Relaxed structures from a DFT study of these cases:
- the etch reaction AlF3(s) + Hhfac(g) → AlF2(hfac)(g) + HF(g) of bulk AlF3 (R-3c)
- the vacancy left by removing a top Al atom (originally bonded to 5 F) and 3 F on α-AlF3(01-12) at its fivefold site
- the reaction Al* + 3 F* + Hhfac(g) → Al vacancy + AlF2(hfac)(g) + HF(g) at a top Al atom (originally bonded to 5 F) on α-AlF3(01-12) at its fivefold site
- the reaction Al* + 3 F* → Al vacancy + AlF3(g) at a top Al atom (originally bonded to 5 F) on α-AlF3(01-12) at its fivefold site
- the reaction Al(hfac)* + 2 F* → Al vacancy + AlF2(hfac)(g) at a top Al atom (originally bonded to 5 F) on α-AlF3(01-12) at its fivefold site
- the reaction Al* + F* + Hhfac(g) → Al(hfac)* + HF(g) at a top Al atom (originally bonded to 5 F) on α-AlF3(01-12) at its fivefold site
- a top Al atom (originally bonded to 5 F) carrying 1 hfac (the surface has 1 F fewer) on α-AlF3(01-12) at its fivefold site

They can include metastable forms and reference structures, such as a clean host or a free molecule. Learned potentials proposed many of the starting structures, and made any amorphous part.

A slab (Al48C5F149HO2), relaxed in r2SCAN+rVV10 with the first 56 atoms held:
205
Lattice="13.872 0 0 0.5614 13.8607 0 0 0 30" pbc="T T F"
F 6.68 0.451 6
F 13.616 0.451 6.001
F 3.353 3.916 6
F 10.285 3.914 6.001
F 6.958 7.379 6.001
F 13.898 7.383 6
F 3.633 10.847 6
F 10.57 10.849 6
F 1.965 0.369 7.363
F 8.901 0.369 7.363
F 3.991 1.794 7.396
F 10.927 1.794 7.397
F 5.574 3.834 7.363
F 12.509 3.834 7.362
F 0.663 5.26 7.395
F 7.6 5.259 7.396
F 2.246 7.3 7.363
F 9.181 7.299 7.362
F 4.272 8.725 7.396
F 11.207 8.725 7.395
F 5.854 10.765 7.363
F 12.791 10.765 7.363
F 0.944 12.19 7.396
F 7.88 12.19 7.396
Al 0.153 0.141 7.579
Al 7.089 0.141 7.579
Al 3.762 3.606 7.579
Al 10.697 3.606 7.58
Al 0.434 7.072 7.579
Al 7.37 7.071 7.579
Al 4.042 10.536 7.579
Al 10.978 10.537 7.579
Al 3.605 0.18 7.966
Al 10.541 0.18 7.967
Al 0.277 3.646 7.966
Al 7.214 3.645 7.967
Al 3.886 7.111 7.966
Al 10.822 7.111 7.965
Al 0.559 10.576 7.966
Al 7.494 10.576 7.966
F 6.93 1.913 8.076
F 13.866 1.913 8.076
F 2.002 3.298 8.083
F 8.938 3.297 8.086
F 3.603 5.378 8.076
F 10.539 5.378 8.075
F 5.611 6.763 8.085
F 12.546 6.763 8.082
F 7.211 8.843 8.075
F 14.147 8.843 8.077
F 2.283 10.227 8.084
F 9.219 10.228 8.083
F 3.883 12.308 8.076
F 10.819 12.308 8.077
F 5.891 13.693 8.084
F 12.827 13.693 8.084
F 4.14 3.34 9.42
F 0.814 6.806 9.422
F 7.746 6.806 9.421
F 4.419 10.271 9.424
F 11.358 10.259 9.415
F 1.101 13.73 9.419
F 8.019 13.744 9.441
F 11.058 3.355 9.458
F 3.302 0.605 9.617
F 10.217 0.614 9.605
F 6.92 4.064 9.619
F 13.848 4.068 9.616
F 3.568 7.539 9.613
F 10.506 7.524 9.615
F 7.177 10.997 9.615
F 14.117 11 9.616
F 11.496 12.401 10.839
F 5.463 0.6 10.916
F 12.4 0.591 10.853
F 0.686 2.011 10.88
F 7.606 2.011 10.916
F 2.135 4.07 10.876
F 9.074 4.059 10.949
F 4.274 5.487 10.879
F 11.21 5.475 10.925
F 5.731 7.536 10.873
F 12.673 7.528 10.866
F 0.945 8.949 10.886
F 7.879 8.946 10.878
F 2.408 10.996 10.882
F 9.343 10.99 10.873
F 4.556 12.413 10.883
Al 0.277 0.278 11.132
Al 3.881 3.745 11.137
Al 0.548 7.205 11.139
Al 7.484 7.208 11.137
Al 4.161 10.675 11.14
Al 11.095 10.669 11.126
Al 7.216 0.272 11.178
Al 10.829 3.733 11.218
Al 10.685 0.269 11.312
Al 4.02 7.215 11.348
Al 10.958 7.207 11.348
Al 0.694 10.677 11.35
Al 7.63 10.671 11.35
Al 3.745 0.284 11.353
Al 0.425 3.743 11.355
Al 7.35 3.747 11.355
F 3.488 2.047 11.615
F 10.44 2.012 11.626
F 5.592 3.423 11.598
F 12.561 3.394 11.608
F 7.089 5.515 11.605
F 14.041 5.507 11.617
F 2.267 6.891 11.612
F 9.2 6.893 11.612
F 3.769 8.979 11.615
F 10.707 8.977 11.602
F 5.875 10.35 11.615
F 12.812 10.356 11.613
F 7.383 12.427 11.621
F 14.318 12.441 11.614
F 2.551 13.814 11.613
F 9.504 13.793 11.606
F 6.947 0.697 12.93
F 13.825 0.741 12.874
F 3.592 4.214 12.877
F 7.163 7.671 12.874
F 14.113 7.675 12.876
F 3.854 11.143 12.879
F 10.787 11.152 12.862
F 10.599 4.14 12.964
F 11.674 13.786 13.017
F 4.118 0.004 13.072
F 0.845 3.468 13.068
F 7.673 3.503 13.075
F 4.405 6.948 13.07
F 11.366 6.976 13.055
F 1.081 10.413 13.074
F 8.015 10.379 13.071
F 11.243 2.072 14.305
F 2.118 0.644 14.419
F 9.095 0.635 14.373
F 4.274 2.15 14.4
F 12.719 4.116 14.387
F 0.958 5.621 14.423
F 2.389 7.592 14.422
F 9.32 7.607 14.375
F 4.537 9.084 14.414
F 11.498 9.085 14.385
F 6.004 11.033 14.448
F 12.94 11.053 14.417
F 1.215 12.55 14.42
F 8.171 12.506 14.38
Al 0.379 0.426 14.518
Al 3.978 3.887 14.529
F 5.716 4.125 14.509
F 7.864 5.624 14.463
Al 0.646 7.351 14.525
Al 7.586 7.358 14.52
Al 4.258 10.82 14.528
Al 11.201 10.809 14.503
Al 7.339 0.382 14.62
Al 10.992 3.835 14.713
Al 10.849 0.386 14.773
Al 3.888 0.405 14.902
Al 0.56 3.873 14.913
Al 7.496 3.86 14.905
Al 4.151 7.337 14.909
Al 11.085 7.334 14.88
Al 0.832 10.798 14.912
Al 7.777 10.788 14.907
F 9.255 3.499 14.987
F 10.738 5.58 15.046
F 5.665 0.065 15.078
F 12.612 0.084 15.111
F 0.241 2.058 15.14
F 7.164 2.068 15.099
F 2.361 3.545 15.1
F 3.827 5.541 15.123
F 5.952 7.036 15.094
F 12.894 7.027 15.102
F 0.514 9.003 15.13
F 7.457 8.996 15.145
F 2.628 10.495 15.104
F 9.587 10.488 15.096
F 4.121 12.463 15.136
F 11.073 12.473 15.118
F 3.604 0.83 16.487
O 10.539 0.848 16.485
O 11.275 3.537 16.525
F 7.306 4.203 16.532
F 0.324 4.276 16.51
F 3.871 7.752 16.496
F 10.789 7.789 16.457
F 0.53 11.224 16.493
F 7.522 11.204 16.501
F 7.78 0.052 16.604
C 9.711 1.262 17.349
C 10.582 3.523 17.565
C 8.643 0.232 17.736
C 9.726 2.485 17.98
F 9.714 12.907 17.966
F 9.579 5.574 18.067
F 11.741 5.472 18.235
C 10.617 4.805 18.424
F 7.851 0.596 18.713
H 9.053 2.67 18.803
F 10.492 4.514 19.727

A slab (Al48C5F149HO2), relaxed in r2SCAN+rVV10 with the first 56 atoms held:
205
Lattice="13.872 0 0 0.5614 13.8607 0 0 0 30" pbc="T T F"
F 6.68 0.451 6
F 13.616 0.451 6.001
F 3.353 3.916 6
F 10.285 3.914 6.001
F 6.958 7.379 6.001
F 13.898 7.383 6
F 3.633 10.847 6
F 10.57 10.849 6
F 1.965 0.369 7.363
F 8.901 0.369 7.363
F 3.991 1.794 7.396
F 10.927 1.794 7.397
F 5.574 3.834 7.363
F 12.509 3.834 7.362
F 0.663 5.26 7.395
F 7.6 5.259 7.396
F 2.246 7.3 7.363
F 9.181 7.299 7.362
F 4.272 8.725 7.396
F 11.207 8.725 7.395
F 5.854 10.765 7.363
F 12.791 10.765 7.363
F 0.944 12.19 7.396
F 7.88 12.19 7.396
Al 0.153 0.141 7.579
Al 7.089 0.141 7.579
Al 3.762 3.606 7.579
Al 10.697 3.606 7.58
Al 0.434 7.072 7.579
Al 7.37 7.071 7.579
Al 4.042 10.536 7.579
Al 10.978 10.537 7.579
Al 3.605 0.18 7.966
Al 10.541 0.18 7.967
Al 0.277 3.646 7.966
Al 7.214 3.645 7.967
Al 3.886 7.111 7.966
Al 10.822 7.111 7.965
Al 0.559 10.576 7.966
Al 7.494 10.576 7.966
F 6.93 1.913 8.076
F 13.866 1.913 8.076
F 2.002 3.298 8.083
F 8.938 3.297 8.086
F 3.603 5.378 8.076
F 10.539 5.378 8.075
F 5.611 6.763 8.085
F 12.546 6.763 8.082
F 7.211 8.843 8.075
F 14.147 8.843 8.077
F 2.283 10.227 8.084
F 9.219 10.228 8.083
F 3.883 12.308 8.076
F 10.819 12.308 8.077
F 5.891 13.693 8.084
F 12.827 13.693 8.084
F 4.148 3.336 9.415
F 0.806 6.811 9.439
F 7.749 6.809 9.424
F 4.421 10.271 9.424
F 11.356 10.269 9.419
F 1.095 13.724 9.417
F 8.026 13.735 9.423
F 11.058 3.36 9.459
F 3.291 0.605 9.615
F 10.228 0.596 9.617
F 6.916 4.073 9.618
F 13.828 4.083 9.603
F 3.576 7.538 9.615
F 10.518 7.519 9.618
F 7.177 11 9.614
F 14.116 10.993 9.616
F 0.678 2.006 10.842
F 2.136 4.062 10.84
F 5.454 0.601 10.882
F 12.394 0.588 10.877
F 7.602 2.018 10.883
F 9.073 4.068 10.94
F 4.284 5.483 10.876
F 11.214 5.475 10.948
F 5.739 7.537 10.876
F 12.681 7.524 10.904
F 0.947 8.941 10.909
F 7.881 8.952 10.883
F 2.408 10.992 10.872
F 9.34 11 10.875
F 4.553 12.415 10.885
F 11.492 12.406 10.877
Al 0.272 0.274 11.129
Al 7.209 0.28 11.14
Al 3.883 3.745 11.127
Al 7.489 7.211 11.141
Al 4.158 10.673 11.139
Al 11.094 10.672 11.135
Al 10.824 3.732 11.221
Al 0.558 7.199 11.175
Al 3.741 0.284 11.35
Al 0.422 3.735 11.31
Al 4.029 7.212 11.349
Al 0.694 10.673 11.349
Al 7.629 10.68 11.35
Al 10.679 0.271 11.356
Al 7.353 3.75 11.355
Al 10.96 7.212 11.354
F 3.49 2.048 11.612
F 10.429 2.019 11.624
F 5.593 3.424 11.602
F 12.563 3.389 11.603
F 7.092 5.516 11.614
F 14.052 5.487 11.621
F 2.284 6.875 11.612
F 9.202 6.895 11.615
F 3.775 8.975 11.619
F 10.701 8.98 11.595
F 5.874 10.356 11.614
F 12.811 10.353 11.613
F 7.375 12.441 11.613
F 14.321 12.44 11.612
F 2.549 13.819 11.613
F 9.483 13.807 11.612
F 6.9 0.74 12.877
F 13.841 0.756 12.867
F 3.556 4.214 12.865
F 14.156 7.631 12.923
F 7.181 7.681 12.88
F 3.848 11.143 12.876
F 10.779 11.128 12.874
F 0.877 3.419 13.012
F 10.577 4.117 12.972
F 4.123 0.018 13.075
F 7.704 3.476 13.07
F 4.433 6.938 13.068
F 11.34 7.009 13.068
F 1.096 10.419 13.063
F 8.011 10.41 13.072
F 11.626 13.829 13.073
F 12.73 4.125 14.303
F 9.049 0.633 14.445
F 2.112 0.653 14.432
F 11.228 2.089 14.386
F 4.259 2.155 14.414
F 5.714 4.123 14.396
F 0.975 5.577 14.365
F 7.87 5.629 14.43
F 2.425 7.587 14.385
F 4.552 9.086 14.422
F 5.997 11.05 14.426
F 12.94 11.059 14.389
F 1.234 12.546 14.396
F 8.147 12.544 14.412
Al 0.372 0.417 14.511
Al 7.307 0.422 14.526
Al 3.983 3.892 14.507
Al 7.586 7.36 14.53
F 9.323 7.622 14.461
F 11.492 9.093 14.469
Al 4.256 10.822 14.524
Al 11.197 10.825 14.522
Al 0.691 7.332 14.613
Al 10.973 3.825 14.724
Al 0.563 3.847 14.768
Al 3.882 0.405 14.913
Al 10.824 0.399 14.917
Al 7.485 3.866 14.901
Al 4.165 7.339 14.902
Al 11.095 7.333 14.894
Al 0.827 10.803 14.89
Al 7.764 10.803 14.911
F 10.747 5.577 15.018
F 5.674 0.088 15.097
F 12.639 0.083 15.11
F 0.248 2.085 15.117
F 7.149 2.061 15.125
F 9.24 3.538 15.059
F 2.344 3.557 15.091
F 3.835 5.53 15.132
F 5.957 7.028 15.105
F 12.893 6.982 15.064
F 0.503 9.022 15.09
F 7.434 9.008 15.135
F 2.631 10.492 15.101
F 9.564 10.495 15.093
F 4.121 12.469 15.134
F 11.072 12.456 15.143
F 3.591 0.834 16.496
F 10.551 0.774 16.515
O 11.433 3.65 16.514
O 0.271 4.289 16.488
F 7.14 4.263 16.482
F 3.871 7.737 16.494
F 10.887 7.68 16.518
F 0.533 11.224 16.475
F 7.482 11.22 16.498
F 1.114 7.023 16.597
C 13.747 5.12 17.354
C 11.442 4.368 17.538
C 0.941 6.155 17.731
F 9.383 5.444 17.814
F 2.118 5.614 17.927
C 12.519 5.158 17.977
F 9.447 3.315 18.238
C 10.119 4.45 18.329
F 0.622 6.95 18.721
H 12.357 5.845 18.793
F 10.343 4.723 19.622

A slab (Al48C5F149HO2), relaxed in r2SCAN+rVV10 with the first 56 atoms held:
205
Lattice="13.872 0 0 0.5614 13.8607 0 0 0 30" pbc="T T F"
F 6.68 0.451 6
F 13.616 0.451 6.001
F 3.353 3.916 6
F 10.285 3.914 6.001
F 6.958 7.379 6.001
F 13.898 7.383 6
F 3.633 10.847 6
F 10.57 10.849 6
F 1.965 0.369 7.363
F 8.901 0.369 7.363
F 3.991 1.794 7.396
F 10.927 1.794 7.397
F 5.574 3.834 7.363
F 12.509 3.834 7.362
F 0.663 5.26 7.395
F 7.6 5.259 7.396
F 2.246 7.3 7.363
F 9.181 7.299 7.362
F 4.272 8.725 7.396
F 11.207 8.725 7.395
F 5.854 10.765 7.363
F 12.791 10.765 7.363
F 0.944 12.19 7.396
F 7.88 12.19 7.396
Al 0.153 0.141 7.579
Al 7.089 0.141 7.579
Al 3.762 3.606 7.579
Al 10.697 3.606 7.58
Al 0.434 7.072 7.579
Al 7.37 7.071 7.579
Al 4.042 10.536 7.579
Al 10.978 10.537 7.579
Al 3.605 0.18 7.966
Al 10.541 0.18 7.967
Al 0.277 3.646 7.966
Al 7.214 3.645 7.967
Al 3.886 7.111 7.966
Al 10.822 7.111 7.965
Al 0.559 10.576 7.966
Al 7.494 10.576 7.966
F 6.93 1.913 8.076
F 13.866 1.913 8.076
F 2.002 3.298 8.083
F 8.938 3.297 8.086
F 3.603 5.378 8.076
F 10.539 5.378 8.075
F 5.611 6.763 8.085
F 12.546 6.763 8.082
F 7.211 8.843 8.075
F 14.147 8.843 8.077
F 2.283 10.227 8.084
F 9.219 10.228 8.083
F 3.883 12.308 8.076
F 10.819 12.308 8.077
F 5.891 13.693 8.084
F 12.827 13.693 8.084
F 4.141 3.338 9.42
F 0.813 6.804 9.423
F 7.746 6.809 9.423
F 4.421 10.27 9.423
F 11.356 10.266 9.419
F 1.098 13.728 9.419
F 8.028 13.734 9.423
F 11.057 3.358 9.461
F 3.295 0.604 9.616
F 10.22 0.605 9.61
F 6.92 4.072 9.618
F 13.846 4.068 9.615
F 3.57 7.537 9.614
F 10.509 7.522 9.616
F 7.18 11.002 9.615
F 14.117 10.997 9.616
F 5.461 0.6 10.886
F 12.395 0.586 10.868
F 0.684 2.007 10.875
F 7.607 2.016 10.883
F 2.136 4.064 10.871
F 9.074 4.065 10.95
F 4.275 5.483 10.879
F 11.212 5.476 10.935
F 5.733 7.533 10.872
F 12.675 7.527 10.869
F 0.946 8.944 10.888
F 7.88 8.951 10.882
F 2.409 10.992 10.879
F 9.344 10.999 10.879
F 4.557 12.412 10.88
F 11.492 12.405 10.859
Al 0.276 0.274 11.131
Al 7.213 0.279 11.138
Al 3.883 3.742 11.136
Al 0.549 7.201 11.14
Al 7.485 7.21 11.141
Al 4.161 10.673 11.138
Al 11.096 10.671 11.134
Al 10.828 3.735 11.226
Al 10.68 0.272 11.33
Al 4.022 7.212 11.348
Al 3.746 0.281 11.35
Al 0.424 3.739 11.351
Al 7.353 3.749 11.357
Al 10.958 7.209 11.352
Al 0.695 10.672 11.35
Al 7.631 10.678 11.35
F 3.493 2.042 11.615
F 10.433 2.015 11.624
F 5.595 3.419 11.597
F 12.561 3.392 11.61
F 7.092 5.515 11.613
F 14.045 5.502 11.618
F 2.269 6.887 11.61
F 9.2 6.897 11.614
F 3.773 8.976 11.615
F 10.705 8.98 11.6
F 5.878 10.355 11.614
F 12.813 10.354 11.613
F 7.38 12.441 11.616
F 14.322 12.436 11.614
F 2.553 13.812 11.614
F 9.489 13.805 11.61
F 6.927 0.743 12.882
F 13.826 0.736 12.867
F 3.584 4.206 12.876
F 7.16 7.683 12.874
F 14.116 7.661 12.88
F 3.855 11.142 12.875
F 10.794 11.147 12.873
F 10.59 4.133 12.972
F 11.621 13.802 13.048
F 4.143 0.006 13.068
F 0.852 3.465 13.063
F 7.686 3.473 13.075
F 4.409 6.94 13.068
F 11.368 6.987 13.058
F 1.082 10.401 13.072
F 8.021 10.406 13.072
F 11.209 2.068 14.315
F 2.127 0.636 14.394
F 4.273 2.141 14.411
F 12.718 4.106 14.366
F 7.86 5.626 14.427
F 2.39 7.574 14.41
F 9.317 7.613 14.374
F 4.546 9.077 14.406
F 11.496 9.091 14.399
F 6.008 11.035 14.428
F 12.948 11.05 14.432
F 1.233 12.536 14.402
F 8.159 12.544 14.397
Al 0.39 0.408 14.503
Al 7.303 0.415 14.534
F 9.064 0.622 14.525
Al 3.981 3.882 14.527
F 5.719 4.108 14.458
F 0.949 5.611 14.466
Al 0.645 7.347 14.532
Al 7.585 7.36 14.52
Al 4.266 10.812 14.522
Al 11.205 10.814 14.52
Al 10.978 3.839 14.733
Al 10.847 0.392 14.837
Al 3.884 0.398 14.905
Al 0.555 3.853 14.899
Al 7.495 3.868 14.912
Al 4.154 7.331 14.907
Al 11.08 7.337 14.889
Al 0.843 10.789 14.911
Al 7.775 10.797 14.91
F 9.246 3.521 15.024
F 10.743 5.587 15.039
F 5.679 0.076 15.103
F 12.631 0.069 15.098
F 0.246 2.038 15.124
F 7.161 2.051 15.139
F 2.36 3.544 15.098
F 3.841 5.532 15.126
F 5.954 7.038 15.099
F 12.892 7.034 15.109
F 0.525 8.998 15.135
F 7.456 9.006 15.142
F 2.64 10.483 15.094
F 9.579 10.503 15.096
F 4.131 12.458 15.126
F 11.08 12.47 15.136
F 3.577 0.812 16.486
O 11.336 3.508 16.486
F 0.294 4.185 16.515
F 7.231 4.262 16.508
F 3.856 7.753 16.488
F 10.772 7.796 16.461
F 0.573 11.224 16.493
F 7.503 11.243 16.49
O 10.612 0.84 16.55
C 11.113 0.919 17.719
C 11.662 3.295 17.665
F 12.165 5.615 17.805
F 12.36 12.546 17.859
C 11.633 2.047 18.312
C 12.037 4.518 18.531
F 10.354 13.015 18.535
C 11.615 13.461 18.498
F 13.159 4.295 19.216
H 11.97 1.99 19.335
F 11.042 4.711 19.42
F 12.065 13.573 19.747
